Relaxed surfaces of GaTaW8S12Se6 (P63/mmc)

Miller indices refer to the conventional cell with roughly a = 9.7 Å, c = 14.2 Å. A slab's termination, or an adsorbate's site, needn't be the most stable one. Unless it was free, the lattice is the bulk crystal's, which may come from another functional.

A (0001) slab (4 Ga, 48 S, 24 Se, 4 Ta and 32 W atoms), relaxed in r2SCAN+rVV10:
112
Lattice="9.6926 0 0 0 16.7882 0 0 0 29.0325" pbc="T T F"
Ga 0 0.019 7.572
Se 1.641 4.678 9.305
Se 8.051 4.678 9.305
Se 0 7.501 9.313
Se 3.213 13.044 9.305
Se 6.479 13.044 9.305
Se 4.846 15.894 9.296
S 0 1.929 9.406
S 3.248 1.897 9.425
S 6.444 1.897 9.425
S 4.846 4.68 9.442
S 3.218 7.47 9.428
S 6.475 7.47 9.428
S 1.609 10.269 9.449
S 4.846 10.283 9.428
S 8.084 10.269 9.449
S 0 13.039 9.432
S 1.654 15.844 9.404
S 8.039 15.844 9.404
Ta 0 0.015 10.955
W 3.219 0.058 10.972
W 6.474 0.058 10.972
W 1.646 2.783 10.977
W 4.846 2.818 10.986
W 8.047 2.783 10.977
W 0 5.606 10.994
W 3.265 5.612 10.989
W 6.427 5.612 10.989
W 1.634 8.433 10.995
Ta 4.846 8.406 10.978
W 8.059 8.433 10.995
W 0 11.198 10.999
W 3.215 11.171 10.991
W 6.477 11.171 10.991
W 1.574 13.991 10.978
W 4.846 14.007 10.985
W 8.119 13.991 10.978
S 0 1.898 12.519
S 3.24 1.885 12.536
S 6.453 1.885 12.536
S 4.846 4.667 12.544
S 3.207 7.458 12.549
S 6.485 7.458 12.549
S 1.608 10.276 12.55
S 8.085 10.276 12.55
S 0 13.063 12.541
S 1.634 15.861 12.515
S 8.059 15.861 12.515
S 4.846 10.299 12.55
Se 1.638 4.658 12.674
Se 8.054 4.658 12.674
Se 0 7.495 12.682
Se 3.207 13.063 12.67
Se 6.486 13.063 12.67
Se 4.846 15.903 12.662
Ga 4.846 8.394 14.482
Ga 0 0 14.55
Se 4.846 0.899 16.351
Se 3.208 3.737 16.358
Se 6.484 3.737 16.358
Se 0 9.279 16.37
Se 1.639 12.119 16.362
Se 8.053 12.119 16.362
S 1.639 0.936 16.483
S 8.054 0.936 16.483
S 0 3.727 16.488
S 1.607 6.509 16.497
S 4.846 6.496 16.514
S 8.086 6.509 16.497
S 3.213 9.321 16.517
S 6.48 9.321 16.517
S 4.846 12.119 16.491
S 0 14.883 16.482
S 3.238 14.907 16.483
S 6.454 14.907 16.483
W 1.581 2.782 18.043
W 4.846 2.788 18.038
W 8.112 2.782 18.043
W 0 5.576 18.046
W 0 11.175 18.048
W 1.631 14.011 18.041
W 4.846 13.984 18.034
W 8.062 14.011 18.041
W 3.213 16.749 18.038
W 6.48 16.749 18.038
W 3.201 5.611 18.055
W 6.492 5.611 18.055
W 1.628 8.336 18.06
W 8.065 8.336 18.06
Ta 4.846 8.379 18.078
W 3.273 11.191 18.055
W 6.42 11.191 18.055
Ta 0 16.776 18.054
S 1.628 0.924 19.605
S 8.064 0.924 19.605
S 0 3.714 19.591
S 1.598 6.497 19.607
S 4.846 6.465 19.627
S 8.095 6.497 19.607
S 3.193 9.338 19.628
S 6.5 9.338 19.628
S 4.846 12.143 19.6
S 0 14.9 19.605
S 3.237 14.913 19.583
S 6.455 14.913 19.583
Se 4.846 0.893 19.719
Se 3.205 3.716 19.727
Se 6.487 3.716 19.727
Se 0 9.288 19.736
Se 1.633 12.138 19.727
Se 8.06 12.138 19.727
Ga 4.846 8.375 21.461

A (10-11) slab (8 Ga, 96 S, 48 Se, 8 Ta and 64 W atoms), relaxed in r2SCAN+rVV10 with the first 80 atoms held:
224
Lattice="17.1369 0 0 -5.4822 18.594 0 0 0 29.367" pbc="T T F"
S 0.548 1.834 12.243
S -0.358 4.947 12.222
S -1.286 8.053 12.243
S -2.193 11.131 12.243
S -3.099 14.244 12.222
S -4.027 17.35 12.243
Se 4.609 3.066 12.587
Se 2.794 9.222 12.587
Se 1.868 12.363 12.587
Se 0.053 18.519 12.587
S 3.81 6.176 12.654
S 1.069 15.473 12.654
W 15.497 1.212 13.027
W 13.676 7.389 13.027
Se 11.362 8.403 12.977
W 12.756 10.509 13.027
W 10.935 16.686 13.027
Se 8.621 17.7 12.977
S 13.287 2.205 13.08
Ta 14.568 4.295 13.058
S 12.358 5.356 13.08
S 10.546 11.502 13.08
Ta 11.827 13.592 13.058
S 9.617 14.653 13.08
S 6.375 6.932 14.243
S 3.634 16.229 14.243
Se 8.317 0.745 14.31
W 6 1.769 14.261
Se 7.391 3.886 14.31
W 5.08 4.905 14.254
W 4.187 7.932 14.254
Se 5.576 10.042 14.31
W 3.259 11.066 14.261
Se 4.65 13.183 14.31
W 2.339 14.202 14.254
W 1.446 17.229 14.254
S 15.85 2.961 14.667
S 14.921 6.111 14.667
Se 14.144 9.223 14.7
S 13.109 12.258 14.667
S 12.18 15.408 14.667
Se 11.403 18.52 14.7
Ga 0.345 5.154 14.863
Ga -2.396 14.451 14.863
Se 3.683 1.086 15.025
Se 0.942 10.383 15.025
S 2.906 4.197 15.058
S 1.977 7.348 15.058
S 0.165 13.494 15.058
S -0.764 16.645 15.058
Se 12.252 0.266 15.415
Se 10.437 6.423 15.415
Se 9.511 9.563 15.415
Se 7.695 15.72 15.415
W 13.64 2.376 15.471
S 11.452 3.377 15.483
W 12.748 5.404 15.471
W 11.827 8.54 15.464
W 10.899 11.673 15.471
S 8.711 12.674 15.483
W 10.006 14.701 15.471
W 9.086 17.837 15.464
S 5.469 4.953 16.645
S 4.541 8.103 16.645
S 2.728 14.25 16.645
S 1.799 17.4 16.645
Se 6.465 1.906 16.748
W 4.151 2.92 16.698
Ta 3.259 6.013 16.667
W 2.33 9.096 16.698
Se 3.724 11.203 16.748
W 1.41 12.217 16.698
Ta 0.518 15.31 16.667
W -0.411 18.393 16.698
Se 15.033 1.087 17.138
S 14.017 4.133 17.071
Se 13.218 7.243 17.138
Se 12.292 10.384 17.138
S 11.276 13.43 17.071
Se 10.477 16.54 17.138
S 2.542 2.089 6.628
S -0.285 11.583 6.599
Se 0.86 7.102 6.792
Ga 6.365 1.874 7.642
Ga 3.524 11.149 7.664
S 8.699 0.845 7.827
S 7.768 4.004 7.827
Se 6.617 7.004 7.848
S 5.854 10.111 7.807
S 4.923 13.273 7.807
Se 3.878 16.297 7.85
Se -1.376 16.516 7.829
Se -0.894 3.101 8.063
Se 13.429 12.395 8.064
Se 12.068 15.365 8.136
Se 14.955 6.121 8.206
S -2.729 9.277 8.209
S 11.612 18.547 8.211
W -1.45 11.282 8.348
W 1.333 1.885 8.361
W 0.174 5.395 8.437
W -0.666 8.075 8.513
W -2.751 14.675 8.655
W -3.558 17.26 8.685
S 8.294 10.858 9.397
Ta 6.061 11.89 9.443
S 7.38 13.967 9.403
S 11.099 1.581 9.479
Ta 8.857 2.609 9.477
S 10.185 4.688 9.481
W 6.946 8.78 9.544
W 5.12 14.983 9.547
W 7.917 5.704 9.583
Se 9.277 7.78 9.586
Se 6.534 17.088 9.585
W 4.262 18.093 9.584
Se 1.69 3.881 9.868
S -0.25 9.994 9.93
Se -1.105 13.266 9.948
S 2.486 0.573 9.999
Se 0.762 6.983 10.224
S 6.612 1.948 10.263
S 5.698 5.058 10.251
S 4.759 8.125 10.269
S 3.837 11.236 10.277
S 2.927 14.349 10.269
S 2.048 17.432 10.253
S 15.144 1.113 10.629
S 14.251 4.166 10.631
S 12.411 10.383 10.629
S 11.455 13.448 10.645
W -4.439 15.555 10.627
W 0.173 0.055 10.674
W -0.683 3.122 10.656
W -1.635 6.278 10.66
S 13.322 7.332 10.653
W -2.528 9.383 10.658
W -3.47 12.421 10.667
S 10.524 16.602 10.668
Ga 8.715 12.664 10.982
Ga 11.449 3.368 11.082
W 7.873 0.602 11.842
W 6.94 3.763 11.842
W 5.126 9.899 11.839
W 4.196 13.058 11.84
S 9.121 2.688 11.927
S 8.205 5.8 11.941
W 6.018 6.826 11.868
S 7.301 8.878 11.905
S 6.379 11.984 11.891
S 5.469 15.095 11.907
W 3.278 16.122 11.869
S 4.559 18.171 11.941
S 0.088 8.443 17.341
S -0.827 11.539 17.337
S 1.957 2.239 17.457
S 1.029 5.264 17.475
S -1.761 14.727 17.475
S -2.619 17.768 17.462
S 9.654 4.521 17.837
W 12.714 0.386 17.908
S 10.539 1.415 17.896
W 11.831 3.484 17.853
W 10.908 6.578 17.889
S 8.707 7.634 17.858
W 9.965 9.711 17.898
S 7.739 10.751 17.892
W 9.112 12.772 17.869
S 6.922 13.755 17.853
W 8.179 15.847 17.887
S 5.979 16.884 17.917
Ga 3.526 16.072 18.85
Ga 6.192 7.076 18.908
W 3.243 0.954 19.02
W 1.262 7.191 18.991
W 0.405 10.22 18.963
W -0.525 13.225 18.986
S 4.539 3.021 19.078
W 2.349 3.967 19.067
S 3.475 6.159 19.126
S 2.58 9.196 19.095
S 1.673 12.261 19.095
S 0.785 15.282 19.126
W -1.343 16.529 19.068
S -0.026 18.518 19.078
S 12.188 5.268 19.443
S 9.525 14.565 19.438
S 13.108 2.178 19.455
S 11.281 8.398 19.474
S 10.403 11.476 19.513
S 8.562 17.676 19.479
Se -1.087 6.293 19.583
Se -2.984 12.711 19.584
S 0.869 0.252 19.667
S -1.736 9.589 19.981
W 8.251 10.98 20.141
W 10.946 1.59 20.238
Se 8.643 2.52 20.201
W 10.006 4.644 20.204
S 7.772 5.638 20.196
Ta 9.124 7.679 20.245
W 7.438 13.846 20.163
S 5.175 14.745 20.249
Ta 6.476 16.837 20.323
W 1.29 2.394 20.803
W -3.093 17.279 20.8
W -0.069 8.069 21.016
S 7.315 9.043 21.009
W -1.16 11.771 21.014
W 0.438 5.177 21.189
W -2.303 14.477 21.187
S 3.19 0.937 21.469
Se -0.925 3.167 21.475
S 0.781 10.333 21.477
Se -4.538 15.432 21.477
Se 2.72 4.289 21.594
Se -0.864 16.459 21.593
S 5.158 18.36 21.583
S 10.283 6.383 21.849
S 7.731 15.605 21.84
Se 11.385 3.324 21.9
Se 7.755 12.348 22.066
Se 0.449 6.791 23.027
Se -1.42 13.128 23.025

A (0001) slab (2 Ga, 24 S, 12 Se, 2 Ta and 16 W atoms), relaxed in r2SCAN+rVV10 with the first 19 atoms held:
56
Lattice="9.6926 0 0 -4.8463 8.3941 0 0 0 27.186" pbc="T T F"
Ga 0 0 12.67
Se -1.637 4.651 14.516
Se 1.637 4.651 14.516
Se 0 7.486 14.516
S 0 1.896 14.649
S 3.242 1.872 14.648
S 6.451 1.872 14.648
S 4.846 4.651 14.648
S -3.204 7.446 14.649
S 3.204 7.446 14.649
Ta 0 0 16.203
W 3.22 0.037 16.203
W 6.473 0.037 16.203
W 1.642 2.77 16.203
W 4.846 2.798 16.203
W 8.051 2.77 16.203
W 0 5.596 16.203
W 3.268 5.588 16.203
W 6.424 5.588 16.203
Se 4.846 0.907 7.646
Se 3.209 3.744 7.646
Se 6.484 3.744 7.646
S 1.628 0.94 7.763
S 8.064 0.94 7.763
S 0 3.742 7.783
S -1.606 6.523 7.783
S 1.606 6.523 7.783
S 4.846 6.514 7.763
Ta 0 0 9.308
W -1.579 2.799 9.327
W 1.579 2.799 9.327
W 4.846 2.798 9.331
W -3.211 5.627 9.327
W 0 5.596 9.34
W 3.211 5.627 9.327
W -1.632 8.362 9.327
W 1.632 8.362 9.327
S 1.646 0.951 10.882
S 8.046 0.951 10.882
S 0 3.74 10.885
S -1.607 6.524 10.885
S 1.607 6.524 10.885
S 4.846 6.493 10.882
Se 4.846 0.907 11.011
Se 3.209 3.744 11.011
Se 6.484 3.744 11.011
S 0 1.906 17.766
S 3.244 1.873 17.753
S 6.449 1.873 17.753
S 4.846 4.649 17.753
S -3.196 7.441 17.766
S 3.196 7.441 17.766
Se -1.638 4.65 17.884
Se 1.638 4.65 17.884
Se 0 7.488 17.884
Ga 0 0 19.587

A (10-10) slab (4 Ga, 48 S, 24 Se, 4 Ta and 32 W atoms), relaxed in r2SCAN+rVV10 with the first 76 atoms held:
112
Lattice="9.6926 0 0 0 14.1325 0 0 0 34.4862" pbc="T T F"
Se 0 8.913 12.138
S 3.204 9.045 12.098
S 6.488 9.045 12.098
S 3.204 12.153 12.098
S 6.488 12.153 12.098
Se 0 12.286 12.138
Ga 4.846 0 13.046
W 1.627 3.533 13.009
Ta 4.846 3.533 13.046
W 8.066 3.533 13.009
Ga 4.846 7.066 13.046
Ta 4.846 10.599 13.046
W 1.627 10.599 13.083
W 8.066 10.599 13.083
Se 0 1.847 13.954
S 3.204 1.979 13.994
S 6.488 1.979 13.994
S 3.204 5.087 13.994
S 6.488 5.087 13.994
Se 0 5.22 13.954
S 1.604 9.044 14.918
S 4.846 9.045 14.942
S 8.088 9.044 14.918
S 1.604 12.155 14.918
S 4.846 12.153 14.942
S 8.088 12.155 14.918
W 0 3.533 15.844
W 0 10.599 15.844
W 3.205 10.599 15.816
W 6.488 10.599 15.816
W 3.268 3.533 15.853
W 6.424 3.533 15.853
Se 1.637 1.847 16.789
Se 8.056 1.847 16.789
S 4.846 1.978 16.789
S 4.846 5.088 16.789
Se 1.637 5.22 16.789
Se 8.056 5.22 16.789
Se 3.209 8.913 17.697
Se 6.483 8.913 17.697
S 0 9.044 17.697
S 0 12.155 17.697
Se 3.209 12.286 17.697
Se 6.483 12.286 17.697
W 4.846 3.533 18.642
W 1.578 10.599 18.634
W 4.846 10.599 18.642
W 8.115 10.599 18.634
W 1.642 3.533 18.67
W 8.051 3.533 18.67
S 0 1.979 19.544
S 0 5.087 19.544
S 3.242 1.978 19.568
S 6.451 1.978 19.568
S 3.242 5.088 19.568
S 6.451 5.088 19.568
Se 4.846 8.913 20.532
S 1.642 9.045 20.492
S 8.051 9.045 20.492
S 1.642 12.153 20.492
S 8.051 12.153 20.492
Se 4.846 12.286 20.532
Ga 0 0 21.44
Ta 0 3.533 21.44
W 3.22 3.533 21.403
W 6.473 3.533 21.403
Ga 0 7.066 21.44
Ta 0 10.599 21.44
W 3.22 10.599 21.477
W 6.473 10.599 21.477
Se 4.846 1.847 22.348
Se 4.846 5.22 22.348
S 1.642 1.979 22.388
S 8.051 1.979 22.388
S 1.642 5.087 22.388
S 8.051 5.087 22.388
Se 3.263 2.179 6.395
Se 6.43 4.887 6.395
W 4.846 3.533 7.678
W 1.936 3.441 8
W 7.756 3.625 8
S 9.69 2.02 8.295
S 0.003 5.046 8.295
Se 6.284 1.65 8.41
Se 3.409 5.416 8.41
W 0 3.533 10.287
W 6.545 3.457 10.257
W 3.148 3.61 10.257
S 1.617 1.988 11.14
S 4.769 1.975 11.131
S 4.924 5.091 11.131
S 8.076 5.079 11.14
S 8.099 1.935 11.217
S 1.594 5.131 11.217
S 6.44 9.001 23.269
S 3.23 9.054 23.346
S 6.463 12.145 23.346
S 3.253 12.198 23.269
S 0.077 9.042 23.355
S 9.615 12.157 23.355
W 7.994 10.523 24.229
W 4.846 10.599 24.199
W 1.698 10.676 24.229
Se 8.255 8.717 26.076
Se 1.438 12.482 26.076
S 4.849 9.086 26.191
S 4.844 12.112 26.191
W 2.91 10.507 26.486
W 6.783 10.691 26.486
W 0 10.599 26.808
Se 1.583 9.246 28.091
Se 8.109 11.953 28.091

A (11-22) slab (6 Ga, 72 S, 36 Se, 6 Ta and 48 W atoms), relaxed in r2SCAN+rVV10 with the first 62 atoms held:
168
Lattice="16.7882 0 0 0 17.1369 0 0 0 26.8778" pbc="T T F"
W 2.807 7.849 11.394
W 8.357 7.821 11.434
W 14.018 7.813 11.447
W 0.037 16.389 11.434
W 5.588 16.417 11.394
W 11.164 16.381 11.447
Se 3.743 5.535 11.786
Se 4.651 14.104 11.786
S 9.342 5.647 11.856
S 14.916 5.625 11.887
S 10.266 14.193 11.887
S 15.84 14.216 11.856
Ga 8.394 3.086 12.091
Ga 0 11.655 12.091
S 1.872 0.548 12.296
S 7.446 0.525 12.326
S 0.948 9.094 12.326
S 6.522 9.116 12.296
Se 13.045 0.638 12.397
Se 12.137 9.206 12.397
W 5.624 6.928 12.736
W 16.751 6.92 12.748
W 2.77 15.497 12.736
W 8.431 15.489 12.748
W 11.201 6.893 12.788
W 13.982 15.461 12.788
Se 0.908 4.609 13.136
Se 7.486 13.178 13.136
S 6.498 4.718 13.211
S 12.137 4.717 13.21
S 1.896 13.287 13.211
S 13.045 13.286 13.21
S 9.342 8.21 13.614
S 14.916 8.19 13.646
S 10.266 16.759 13.646
S 15.84 16.779 13.614
Se 3.743 8.317 13.693
Se 4.651 16.885 13.693
W 2.798 6 14.09
Ta 8.394 6 14.09
W 13.99 6 14.09
Ta 0 14.568 14.09
W 5.596 14.568 14.09
W 11.192 14.568 14.09
Se 3.743 3.683 14.486
S 14.916 3.81 14.533
Se 4.651 12.252 14.486
S 10.266 12.378 14.533
S 9.342 3.79 14.565
S 15.84 12.358 14.565
S 6.498 7.282 14.969
S 12.137 7.283 14.969
Se 0.908 7.391 15.043
S 1.896 15.85 14.969
S 13.045 15.851 14.969
Se 7.486 15.959 15.043
W 5.624 5.072 15.443
W 11.201 5.108 15.391
W 16.751 5.08 15.431
W 2.77 13.64 15.443
W 8.431 13.648 15.431
W 13.982 13.676 15.391
Se 5.139 2.727 6.977
Se 3.255 11.295 6.977
S 10.249 2.268 7.432
S 15.967 2.299 7.377
S 14.933 10.837 7.432
S 9.216 10.867 7.377
Se 12.081 8.453 7.711
Se 13.101 17.021 7.711
S 7.32 0.126 7.842
S 6.398 8.426 7.82
S 1.074 8.695 7.842
S 1.996 16.994 7.82
W 3.142 1.86 7.934
W 5.252 10.428 7.934
Ga 0.318 6.36 7.95
Ga 8.077 14.928 7.95
W 0.224 1.165 8.832
W 11.439 1.203 8.82
W 8.17 9.734 8.832
W 13.743 9.771 8.82
W 5.322 1.139 8.967
W 3.072 9.707 8.967
Se 9.261 7.464 9.062
Se 15.922 16.033 9.062
S 3.734 7.478 9.19
S 14.936 7.612 9.157
S 4.66 16.047 9.19
S 10.247 16.181 9.157
Se 13.108 2.65 9.732
Se 12.074 11.218 9.732
S 1.979 2.508 9.805
S 7.347 2.517 9.802
S 1.047 11.086 9.802
S 6.415 11.076 9.805
W 14.038 0.22 10.114
Ta 8.299 0.265 10.076
Ta 0.095 8.833 10.076
W 11.144 8.788 10.114
W 2.827 0.152 10.18
W 5.567 8.72 10.18
S 6.529 6.54 10.543
Se 12.12 6.473 10.459
S 0.94 6.57 10.537
Se 13.063 15.042 10.459
S 1.865 15.109 10.543
S 7.454 15.139 10.537
S 10.247 1.481 10.963
S 14.935 10.05 10.963
S 4.622 1.497 11.132
Se 15.915 1.624 11.052
S 3.772 10.065 11.132
Se 9.267 10.192 11.052
S 0.994 2.91 15.834
S 6.544 2.852 15.777
S 1.85 11.42 15.777
S 7.4 11.479 15.834
Se 12.148 2.741 15.87
Se 13.034 11.309 15.87
S 14.9 6.342 16.308
S 9.349 6.358 16.312
S 10.282 14.911 16.308
S 15.833 14.926 16.312
Se 3.752 6.491 16.388
Se 4.642 15.06 16.388
W 8.335 4.18 16.705
W 0.059 12.749 16.705
W 14.086 4.139 16.759
W 2.841 4.193 16.768
W 11.096 12.707 16.759
W 5.553 12.761 16.768
Ga 0.224 0.372 16.868
Ga 8.17 8.941 16.868
Se 9.2 1.695 17.111
S 3.805 1.764 17.115
S 4.589 10.332 17.115
Se 15.983 10.263 17.111
S 15.084 1.873 17.192
S 10.099 10.441 17.192
S 0.969 5.49 17.614
S 6.543 5.477 17.642
S 1.851 14.045 17.642
S 7.425 14.058 17.614
Se 12.141 5.441 17.77
Se 13.041 14.009 17.77
W 5.811 3.272 17.95
W 2.583 11.84 17.95
W 10.999 3.198 18.07
Ta 0.097 3.291 18.063
W 14.183 11.767 18.07
Ta 8.297 11.86 18.063
W 2.764 2.528 18.971
W 7.894 2.532 19.008
S 15.014 4.425 18.962
S 3.868 4.519 18.995
W 0.5 11.1 19.008
W 5.63 11.097 18.971
S 10.168 12.993 18.962
S 4.526 13.088 18.995
Se 9.197 4.603 19.175
Se 15.985 13.171 19.175
Se 12.117 2.052 19.637
Se 13.065 10.62 19.637
S 5.978 1.845 19.958
S 2.416 10.414 19.958
S 0.91 2.501 20.232
S 7.484 11.07 20.232

A (10-11) slab (8 Ga, 96 S, 48 Se, 8 Ta and 64 W atoms), relaxed in r2SCAN+rVV10 with the first 74 atoms held:
224
Lattice="17.1369 0 0 -5.4822 18.594 0 0 0 29.3341" pbc="T T F"
S 10.951 1.517 12.841
S 10.023 4.667 12.841
S 8.21 10.814 12.841
S 7.282 13.964 12.841
Ta 8.741 2.577 12.863
W 7.813 5.66 12.894
Se 9.206 7.767 12.944
W 6.893 8.781 12.894
Ta 6 11.874 12.863
W 5.072 14.957 12.894
Se 6.465 17.064 12.944
W 4.151 18.078 12.894
S 2.363 0.697 13.267
Se 1.564 3.807 13.334
Se 0.638 6.947 13.334
S -0.378 9.994 13.267
Se -1.178 13.104 13.334
Se -2.103 16.244 13.334
S 6.531 1.925 13.699
S 5.625 5.038 13.678
S 4.717 8.116 13.678
S 3.79 11.222 13.699
S 2.884 14.335 13.678
S 1.976 17.413 13.678
S 14.216 4.191 14.047
S 11.475 13.488 14.047
W 0.173 0.051 14.066
S 15.119 1.078 14.068
W -0.747 3.121 14.09
W -1.676 6.27 14.09
S 13.286 7.297 14.068
W -2.568 9.348 14.066
S 12.378 10.375 14.068
W -3.489 12.418 14.09
W -4.417 15.567 14.09
S 10.545 16.594 14.068
Ga 11.655 3.436 14.667
Ga 8.914 12.733 14.667
W 7.849 0.603 15.244
W 6.92 3.752 15.244
W 5.108 9.9 15.244
W 4.179 13.049 15.244
S 9.094 2.681 15.287
S 8.19 5.795 15.266
W 6 6.822 15.268
S 7.283 8.872 15.266
S 6.353 11.978 15.287
S 5.449 15.092 15.266
W 3.259 16.119 15.268
S 4.542 18.169 15.266
S -0.358 4.947 15.635
S -3.099 14.244 15.635
S 0.548 1.834 15.656
S -1.286 8.053 15.656
S -2.193 11.131 15.656
S -4.027 17.35 15.656
Se 4.609 3.066 16
Se 2.794 9.222 16
Se 1.868 12.363 16
Se 0.053 18.519 16
S 3.81 6.176 16.067
S 1.069 15.473 16.067
W 15.497 1.212 16.44
W 13.676 7.389 16.44
Se 11.362 8.403 16.39
W 12.756 10.509 16.44
W 10.935 16.686 16.44
Se 8.621 17.7 16.39
S 13.287 2.205 16.493
Ta 14.568 4.295 16.471
S 12.358 5.356 16.493
S 10.546 11.502 16.493
Ta 11.827 13.592 16.471
S 9.617 14.653 16.493
S 10.104 8.145 6.439
S 8.178 13.996 6.439
S 12.977 2.2 6.662
S 8.373 17.499 7.233
S 12.154 5.362 7.432
S 2.97 4.239 7.529
S 1.999 7.398 7.538
S 0.191 13.505 7.517
S -0.749 16.677 7.531
S 4.369 1.281 7.579
S 1.6 10.578 7.57
S 10.532 11.531 7.586
W 10.48 6.677 8.19
W 9.643 9.473 8.237
W 7.811 15.485 8.157
W 12.317 0.719 8.266
W 11.598 3.127 8.33
W 8.64 12.702 8.276
Se 8.308 5.78 8.702
Se 7.339 8.939 8.727
Se 5.507 15.097 8.713
Se 4.691 18.249 8.687
S 9.372 2.758 8.811
S 6.538 11.987 8.873
Ga 10.042 18.577 8.914
Se -0.397 4.937 9.089
Se -3.156 14.229 9.093
Ga 6.071 1.829 9.213
S 0.763 1.93 9.196
S -1.116 8.07 9.219
Ga 3.231 11.143 9.241
S -2.022 11.211 9.211
S -3.858 17.377 9.212
Ta 2.92 0.823 9.269
Ta 0.139 10.126 9.262
W 1.913 4.088 9.354
W 1.049 6.929 9.367
W -0.853 13.363 9.351
W -1.7 16.217 9.362
W 6.06 16.916 10.441
W 10.575 1.453 10.493
W 9.703 4.543 10.456
Se 11.124 6.691 10.532
W 8.739 7.648 10.458
W 7.852 10.739 10.471
S 9.136 12.824 10.531
W 6.905 13.802 10.456
Se 8.423 15.88 10.487
Se 12.98 0.479 10.596
S 11.933 3.511 10.563
Se 10.23 9.734 10.577
S 3.33 2.678 10.789
S 1.499 8.859 10.811
S 0.577 11.972 10.783
S -1.232 18.139 10.819
Se -0.137 15.118 10.944
Se 2.611 5.835 10.959
S 7.484 3.914 11.245
Se 6.422 6.945 11.219
Se 3.719 16.257 11.199
S 8.378 0.765 11.257
S 5.646 10.061 11.264
S 4.701 13.2 11.273
Se 15.922 2.978 11.609
Se 14.986 6.133 11.616
Se 13.177 12.272 11.615
Se 12.243 15.428 11.618
W 1.106 1.985 11.653
W 0.16 5.101 11.677
W -0.747 8.228 11.662
S 14.211 9.244 11.675
W -1.643 11.278 11.657
W -2.586 14.397 11.678
W -3.484 17.521 11.66
S 11.482 18.542 11.68
Se 8.326 0.742 17.716
W 6.018 1.773 17.656
Se 7.391 3.898 17.719
W 5.075 4.892 17.677
S 6.357 6.925 17.659
W 4.179 7.942 17.672
Se 5.583 10.036 17.719
W 3.272 11.069 17.658
Se 4.646 13.192 17.725
W 2.326 14.185 17.681
S 3.604 16.221 17.655
W 1.434 17.242 17.674
S 15.868 2.969 18.061
S 14.922 6.109 18.07
Se 14.147 9.225 18.115
S 13.084 12.255 18.089
S 12.19 15.404 18.077
Se 11.368 18.507 18.135
Se 3.569 1.051 18.39
Se 0.821 10.334 18.375
S 1.932 7.311 18.523
S 0.101 13.491 18.545
S -0.819 16.624 18.515
S 2.854 4.197 18.551
Se 7.588 15.69 18.738
Se 12.146 0.29 18.847
S 11.432 3.346 18.803
Se 10.338 6.436 18.757
Se 9.445 9.479 18.802
S 8.635 12.659 18.771
W 9.994 14.716 18.841
W 13.664 2.367 18.878
W 12.716 5.43 18.863
W 11.83 8.522 18.876
W 10.866 11.626 18.878
W 9.027 17.847 18.893
W 4.285 2.806 19.983
W 2.383 9.24 19.967
W 1.518 12.082 19.98
W -0.35 18.546 19.972
Ga 0.201 5.026 20.093
S 5.454 4.958 20.123
Ta 3.293 6.044 20.073
S 4.548 8.1 20.115
S 2.668 14.239 20.139
Ga -2.64 14.34 20.121
Ta 0.511 15.347 20.065
S 1.807 17.386 20.122
Se 6.588 1.941 20.241
Se 3.829 11.233 20.245
Ga 5.044 16.187 20.42
S 14.03 4.182 20.461
S 11.196 13.411 20.523
Se 15.061 1.072 20.621
Se 13.229 7.231 20.607
Se 12.26 10.39 20.632
Se 10.395 16.514 20.647
W 8.971 13.042 21.004
W 11.929 3.467 21.058
W 10.926 6.697 21.097
W 10.089 9.492 21.144
W 8.252 15.451 21.069
W 12.758 0.684 21.177
S 10.037 4.638 21.748
S 3.241 2.665 21.817
S 1.832 5.591 21.764
S 1.433 8.772 21.797
S 0.461 11.93 21.805
S -0.937 14.888 21.755
S -1.302 18.086 21.803
S 8.414 10.808 21.902
S 6.714 17.265 22.101
S 7.591 13.97 22.672
S 12.39 2.173 22.895
S 10.465 8.025 22.895
